Relaxed crystal structures

Sr2CuSi (R3m), relaxed in r2SCAN:
{"group": "R3m", "cell": {"a": 4.228, "c": 24.593}, "sites": [["Sr", "3a", 0, 0, 0], ["Sr", "3a", 0, 0, 0.1691], ["Cu", "3a", 0, 0, 0.4179], ["Si", "3a", 0, 0, 0.7514]]}

Sr2CuSi (Amm2), relaxed in r2SCAN:
{"group": "Amm2", "cell": {"a": 4.397, "b": 4.87, "c": 10.512}, "sites": [["Sr", "2a", 0, 0, 0.36], ["Sr", "2b", 0.5, 0, 0.6524], ["Cu", "2a", 0, 0, 0.0429], ["Si", "2b", 0.5, 0, 0.9624]]}

Dy3Cu7Si4 (C2/m), relaxed in r2SCAN:
{"group": "C2/m", "cell": {"a": 14.941, "b": 4.036, "c": 8.976, "beta": 126.87}, "sites": [["Dy", "2a", 0, 0, 0], ["Dy", "4i", 0.3072, 0, 0.3087], ["Cu", "2c", 0, 0, 0.5], ["Cu", "4i", 0.1428, 0, 0.4086], ["Cu", "4i", 0.3267, 0, 0.9759], ["Cu", "4i", 0.4972, 0, 0.7049], ["Si", "4i", 0.1195, 0, 0.8365], ["Si", "4i", 0.3385, 0, 0.7115]]}

Y3Cu7Si4 (C2/m), relaxed in r2SCAN:
{"group": "C2/m", "cell": {"a": 14.961, "b": 4.038, "c": 9.007, "beta": 126.88}, "sites": [["Y", "2a", 0, 0, 0], ["Y", "4i", 0.3076, 0, 0.3089], ["Cu", "2c", 0, 0, 0.5], ["Cu", "4i", 0.1427, 0, 0.4085], ["Cu", "4i", 0.3267, 0, 0.9765], ["Cu", "4i", 0.4971, 0, 0.7058], ["Si", "4i", 0.1192, 0, 0.8361], ["Si", "4i", 0.3381, 0, 0.7109]]}

ZrCu3Si2 (C2/m), relaxed in r2SCAN:
{"group": "C2/m", "cell": {"a": 14.097, "b": 3.772, "c": 7.047, "beta": 116.53}, "sites": [["Zr", "4i", 0.1453, 0, 0.0636], ["Cu", "4i", 0.0422, 0, 0.3785], ["Cu", "4i", 0.3131, 0, 0.5415], ["Cu", "4i", 0.3983, 0, 0.3029], ["Si", "4i", 0.1997, 0, 0.7084], ["Si", "4i", 0.4804, 0, 0.8268]]}
